Relaxed point defects in AcRuO3 (Pnma)

Each is one defect in a periodic cell, named by the atoms that it adds and removes. Nearby atoms may have rearranged, and its site needn't be the most stable one. Unless it was free, the lattice is the bulk crystal's, which may come from another functional.

One O vacancy (Ac16O47Ru16, net moment 16 μB), relaxed in r2SCAN:
79
Lattice="11.3157 0 0 -5.6579 -8.0907 -5.7174 -22.6314 16.1815 0" pbc="T T T"
Ru -8.508 -4.048 -5.716
Ac -11.505 -2.015 -5.68
Ac -5.895 -1.995 -5.683
Ru -14.14 -0.004 -5.713
Ac -11.191 2.082 -5.678
Ac -22.815 6.079 -5.701
Ac -17.139 6.11 -5.661
Ru -25.455 8.095 -5.712
Ru -19.788 8.099 -5.706
O -8.58 2.014 -5.384
O -2.901 -6.062 -5.271
O 2.795 -6.062 -5.296
O -14.174 2.017 -5.286
O -4.444 -3.663 -4.501
O 1.195 -3.738 -4.475
O -10.116 -0.266 -4.493
O -4.445 -0.31 -4.497
O -15.745 4.394 -4.492
O -10.093 4.392 -4.481
O -21.404 7.791 -4.472
O -15.698 7.782 -4.417
O 4.041 -3.771 -4.097
O -1.64 -3.719 -4.084
O -7.277 -0.284 -4.119
O -1.627 -0.338 -4.061
O -12.886 4.338 -4.143
O -7.272 4.32 -4.09
O -12.91 7.735 -4.12
O -18.553 7.823 -4.061
O -5.65 2.041 -3.299
O -22.781 10.119 -3.287
O -11.384 2.031 -3.239
O -16.867 10.098 -3.191
Ru 5.668 -4.04 -2.866
Ac -3.043 -2.016 -2.877
Ac 2.671 -2.009 -2.901
Ru -5.671 0.015 -2.875
Ac -8.303 2.006 -2.873
Ru -5.659 4.042 -2.855
Ac -14.3 5.998 -2.91
Ac -8.65 6.088 -2.902
Ru -11.334 8.097 -2.872
Ru -22.642 12.132 -2.853
Ru -0.001 -0.003 -2.846
Ac -2.657 2.002 -2.819
Ru -11.305 4.055 -2.844
Ac -19.555 10.071 -2.822
Ac -14.015 10.107 -2.823
Ru -16.794 8.097 -2.702
O 5.618 -2.012 -2.465
O 0.111 -2.034 -2.416
O -11.257 6.075 -2.43
O -5.621 6.065 -2.444
O -4.062 0.302 -1.614
O 1.59 0.356 -1.596
O -9.701 3.723 -1.615
O -4.047 3.735 -1.636
O -9.719 8.44 -1.619
O -21.031 11.756 -1.625
O -15.368 11.878 -1.618
O 4.411 0.343 -1.275
O -12.637 8.379 -1.304
O -18.213 11.791 -1.262
O -1.202 0.311 -1.221
O -6.889 3.667 -1.234
O -1.226 3.726 -1.229
O -6.816 8.398 -1.173
O -12.538 11.813 -1.239
O -8.428 6.069 -0.443
O -2.87 6.081 -0.43
O -19.746 14.159 -0.44
O -14.064 14.173 -0.392
Ru -3 8.113 -0.169
Ac -11.136 10.091 -0.062
Ac 0.182 2.036 -0.002
Ac 5.832 2.014 -0.019
Ru 2.825 4.051 -0.005
Ru -14.147 12.146 -0.009
Ru -8.497 12.128 -0.022
